Relaxed structures: Pmmn RuB2(001) on Fm-3m Cu(111)

6 cells of RuB2(001) on 15 of Cu(111), with [2-10] along [01-1]; the film is strained by +3.1% and +0.7% in the plane and −0.6% along its normal. The learned potential PET-MAD placed the film on the substrate, for up to three pairs of terminations. DFT then relaxed up to 6 Å on each side of the interface, with the rest of the substrate held and the rest of the film rigid, and the same atoms of each slab alone.

The interface (72 B, 90 Cu and 36 Ru atoms), relaxed in r2SCAN+rVV10:
198
Lattice="-3.7859 -6.5574 0 8.8338 -6.5574 0 0 0 36" pbc="T T F"
Cu 2.525 -10.205 6.579
Cu 5.048 -10.205 6.579
Cu -1.261 -8.019 6.579
Cu 1.262 -8.019 6.579
Cu 3.787 -8.019 6.579
Cu 6.31 -8.019 6.579
Cu -2.523 -5.834 6.579
Cu 0.001 -5.834 6.579
Cu 2.525 -5.834 6.579
Cu 5.048 -5.834 6.579
Cu 7.572 -5.834 6.579
Cu -1.261 -3.648 6.579
Cu 1.262 -3.648 6.579
Cu 3.787 -3.648 6.579
Cu 0.001 -1.462 6.579
Cu 5.048 -11.663 8.607
Cu 1.262 -9.477 8.607
Cu 3.786 -9.477 8.607
Cu 6.31 -9.477 8.607
Cu -2.524 -7.291 8.607
Cu 0 -7.291 8.607
Cu 2.524 -7.291 8.607
Cu 5.048 -7.291 8.607
Cu 7.572 -7.291 8.607
Cu -1.262 -5.106 8.607
Cu 1.262 -5.106 8.607
Cu 3.786 -5.106 8.607
Cu 6.31 -5.106 8.607
Cu 0 -2.92 8.607
Cu 2.524 -2.92 8.607
Cu 3.791 -10.927 10.639
Cu 0.005 -8.741 10.639
Cu 2.529 -8.741 10.639
Cu 5.053 -8.741 10.639
Cu -3.781 -6.555 10.639
Cu -1.257 -6.555 10.639
Cu 1.267 -6.555 10.639
Cu 3.791 -6.555 10.639
Cu 6.315 -6.555 10.639
Cu -2.519 -4.369 10.639
Cu 0.005 -4.369 10.639
Cu 2.529 -4.369 10.639
Cu 5.053 -4.369 10.639
Cu -1.257 -2.184 10.639
Cu 1.267 -2.184 10.639
Cu 2.534 -5.857 12.648
Cu 5.08 -5.84 12.646
Cu 3.785 -3.633 12.648
Cu 2.54 -10.198 12.656
Cu 5.082 -10.224 12.736
Cu -1.241 -7.986 12.678
Cu 1.261 -7.969 12.727
Cu 3.755 -8.018 12.711
Cu 6.278 -8.049 12.665
Cu -2.528 -5.81 12.711
Cu -0.021 -5.805 12.684
Cu 7.616 -5.816 12.662
Cu 1.265 -3.611 12.669
Cu 0.009 -1.484 12.656
Cu -1.246 -3.62 12.75
Cu 1.263 -9.467 14.631
Cu -2.596 -7.311 14.649
Cu 7.529 -7.312 14.56
Cu 1.31 -5.077 14.579
Cu 3.788 -5.132 14.597
Cu 3.821 -9.519 14.687
Cu 4.976 -7.277 14.689
Cu 6.384 -5.104 14.668
Cu 2.514 -2.847 14.694
Cu -0.052 -7.172 14.832
Cu -1.344 -5.058 14.765
Cu 6.325 -9.489 14.894
Cu 0.017 -2.975 15.03
Cu 2.476 -7.234 15.107
Cu 4.988 -11.702 15.528
Cu 0.116 -8.778 16.639
Cu 6.33 -6.715 16.57
Cu 0.278 -5.234 16.649
Cu 5.027 -4.594 16.558
Cu 2.597 -4.398 16.561
Cu -0.244 -1.057 16.617
Cu 2.541 -9.16 16.674
Cu 4.928 -8.706 16.696
Cu -1.874 -6.404 16.711
Cu 5.941 -10.717 17.727
Cu 4.001 -6.429 17.734
Cu 3.459 -11.437 17.761
Cu 1.537 -7.157 17.77
Cu -0.456 -3.159 17.77
Cu 1.852 -2.106 17.819
Ru 6.353 -7.889 18.838
Ru 4.662 -3.515 18.833
Ru 3.629 -8.965 18.894
Ru -0.81 -5.72 18.901
Ru 1.887 -4.647 18.888
Ru 0.256 -0.211 18.876
B 2.766 -10.829 19.65
B 5.514 -9.764 19.627
B 1.722 -8.208 19.639
B -1.676 -7.597 19.649
B 7.21 -5.988 19.62
B 3.801 -5.393 19.622
B 2.759 -2.764 19.632
B -0.622 -2.116 19.626
B 4.467 -7.11 19.654
B 1.063 -6.493 19.68
B -2.682 -4.925 19.667
B 0.034 -3.852 19.674
B 0.528 -9.199 20.733
B 6.682 -8.76 20.745
B 6.021 -7 20.724
B 4.99 -4.398 20.73
B 4.946 -12.464 20.765
B 3.951 -9.858 20.765
B 3.277 -8.096 20.767
B -0.48 -6.612 20.767
B 2.263 -5.506 20.767
B -1.148 -4.841 20.779
B 1.592 -3.742 20.764
B 0.566 -1.115 20.75
Ru 5.819 -10.611 21.623
Ru 1.4 -7.364 21.63
Ru 4.144 -6.242 21.614
Ru 6.866 -5.152 21.615
Ru -0.288 -2.967 21.616
Ru 2.444 -1.896 21.62
Ru 3.607 -8.985 22.818
Ru 6.343 -7.892 22.809
Ru -0.81 -5.709 22.821
Ru 1.925 -4.616 22.818
Ru 4.656 -3.519 22.81
Ru 0.239 -0.239 22.814
B 2.751 -10.841 23.661
B 5.485 -9.748 23.661
B 1.728 -8.221 23.662
B -1.666 -7.563 23.661
B 4.462 -7.128 23.662
B 1.068 -6.47 23.661
B 7.197 -6.036 23.662
B 3.803 -5.377 23.661
B -2.689 -4.943 23.662
B 0.045 -3.85 23.662
B 2.78 -2.757 23.662
B -0.614 -2.098 23.661
B 4.959 -12.481 24.761
B 3.937 -9.862 24.759
B 0.542 -9.202 24.761
B 6.671 -8.769 24.759
B 3.276 -8.109 24.761
B 6.011 -7.016 24.761
B -0.48 -6.583 24.759
B 2.254 -5.49 24.759
B -1.14 -4.831 24.761
B 4.988 -4.397 24.759
B 1.594 -3.738 24.761
B 0.571 -1.119 24.759
Ru 5.815 -10.625 25.612
Ru 1.398 -7.346 25.612
Ru 4.132 -6.253 25.612
Ru 6.866 -5.16 25.612
Ru -0.285 -2.974 25.612
Ru 2.449 -1.881 25.612
Ru 3.606 -8.987 26.783
Ru 6.34 -7.894 26.783
Ru -0.811 -5.708 26.783
Ru 1.923 -4.615 26.783
Ru 4.657 -3.522 26.783
Ru 0.24 -0.244 26.783
B 2.741 -10.822 27.668
B 5.476 -9.729 27.668
B 1.737 -8.244 27.668
B -1.675 -7.543 27.668
B 4.472 -7.151 27.668
B 1.059 -6.45 27.668
B 7.206 -6.058 27.668
B 3.793 -5.357 27.668
B -2.679 -4.965 27.668
B 0.055 -3.873 27.668
B 2.789 -2.78 27.668
B -0.624 -2.079 27.668
B 4.983 -12.553 28.811
B 3.911 -9.794 28.812
B 0.566 -9.274 28.811
B 6.646 -8.701 28.812
B 3.301 -8.182 28.811
B 6.035 -7.089 28.811
B -0.505 -6.516 28.812
B 2.229 -5.423 28.812
B -1.116 -4.903 28.811
B 4.963 -4.33 28.812
B 1.618 -3.81 28.811
B 0.546 -1.051 28.812
Ru 5.816 -10.628 29.47
Ru 1.399 -7.349 29.47
Ru 4.133 -6.256 29.47
Ru 6.867 -5.163 29.47
Ru -0.284 -2.978 29.47
Ru 2.451 -1.885 29.47

The strained slab of Pmmn RuB2(001) alone (72 B and 36 Ru atoms), relaxed in r2SCAN+rVV10:
108
Lattice="-3.7859 -6.5574 0 8.8338 -6.5574 0 0 0 24" pbc="T T F"
Ru 3.609 -8.984 6.725
Ru 6.343 -7.891 6.725
Ru -0.808 -5.706 6.725
Ru 1.926 -4.613 6.725
Ru 4.661 -3.52 6.725
Ru 0.244 -0.241 6.725
B 2.77 -10.893 7.4
B 5.504 -9.8 7.4
B 1.714 -8.169 7.4
B -1.647 -7.614 7.4
B 4.448 -7.076 7.4
B 1.087 -6.521 7.4
B 7.182 -5.983 7.4
B 3.821 -5.428 7.4
B -2.703 -4.89 7.4
B 0.031 -3.797 7.4
B 2.765 -2.705 7.4
B -0.595 -2.15 7.4
B 4.951 -12.465 8.548
B 3.949 -9.875 8.548
B 0.534 -9.186 8.548
B 6.683 -8.782 8.548
B 3.269 -8.093 8.548
B 6.003 -7 8.548
B -0.468 -6.596 8.548
B 2.267 -5.504 8.548
B -1.148 -4.815 8.548
B 5.001 -4.411 8.548
B 1.586 -3.722 8.548
B 0.584 -1.132 8.548
Ru 5.817 -10.624 9.411
Ru 1.401 -7.345 9.411
Ru 4.135 -6.252 9.411
Ru 6.869 -5.159 9.411
Ru -0.282 -2.973 9.411
Ru 2.452 -1.88 9.411
Ru 3.608 -8.984 10.598
Ru 6.343 -7.891 10.598
Ru -0.808 -5.705 10.598
Ru 1.926 -4.613 10.598
Ru 4.66 -3.52 10.598
Ru 0.243 -0.241 10.598
B 2.753 -10.841 11.45
B 5.487 -9.748 11.45
B 1.73 -8.221 11.452
B -1.664 -7.562 11.45
B 4.464 -7.128 11.452
B 1.07 -6.469 11.45
B 7.199 -6.035 11.452
B 3.805 -5.376 11.45
B -2.687 -4.942 11.452
B 0.048 -3.849 11.452
B 2.782 -2.756 11.452
B -0.612 -2.098 11.45
B 3.939 -9.861 12.549
B 6.673 -8.768 12.549
B -0.478 -6.582 12.549
B 2.256 -5.489 12.549
B 4.99 -4.396 12.549
B 0.573 -1.118 12.549
B 4.961 -12.48 12.55
B 0.544 -9.201 12.55
B 3.279 -8.109 12.55
B 6.013 -7.016 12.55
B -1.138 -4.83 12.55
B 1.596 -3.737 12.55
Ru 5.817 -10.624 13.402
Ru 1.4 -7.345 13.402
Ru 4.134 -6.252 13.402
Ru 6.868 -5.159 13.402
Ru -0.283 -2.974 13.402
Ru 2.451 -1.881 13.402
Ru 3.608 -8.986 14.573
Ru 6.342 -7.893 14.573
Ru -0.809 -5.707 14.573
Ru 1.925 -4.614 14.573
Ru 4.659 -3.522 14.573
Ru 0.242 -0.243 14.573
B 2.743 -10.821 15.457
B 5.478 -9.728 15.457
B 1.74 -8.243 15.457
B -1.673 -7.542 15.457
B 4.474 -7.151 15.457
B 1.061 -6.449 15.457
B 7.208 -6.058 15.457
B 3.795 -5.357 15.457
B -2.677 -4.965 15.457
B 0.057 -3.872 15.457
B 2.791 -2.779 15.457
B -0.622 -2.078 15.457
B 4.985 -12.553 16.601
B 3.913 -9.794 16.601
B 0.568 -9.274 16.601
B 6.648 -8.701 16.601
B 3.303 -8.181 16.601
B 6.037 -7.088 16.601
B -0.503 -6.515 16.601
B 2.231 -5.422 16.601
B -1.114 -4.902 16.601
B 4.965 -4.329 16.601
B 1.62 -3.809 16.601
B 0.548 -1.051 16.601
Ru 5.818 -10.627 17.26
Ru 1.401 -7.348 17.26
Ru 4.135 -6.255 17.26
Ru 6.87 -5.163 17.26
Ru -0.282 -2.977 17.26
Ru 2.453 -1.884 17.26
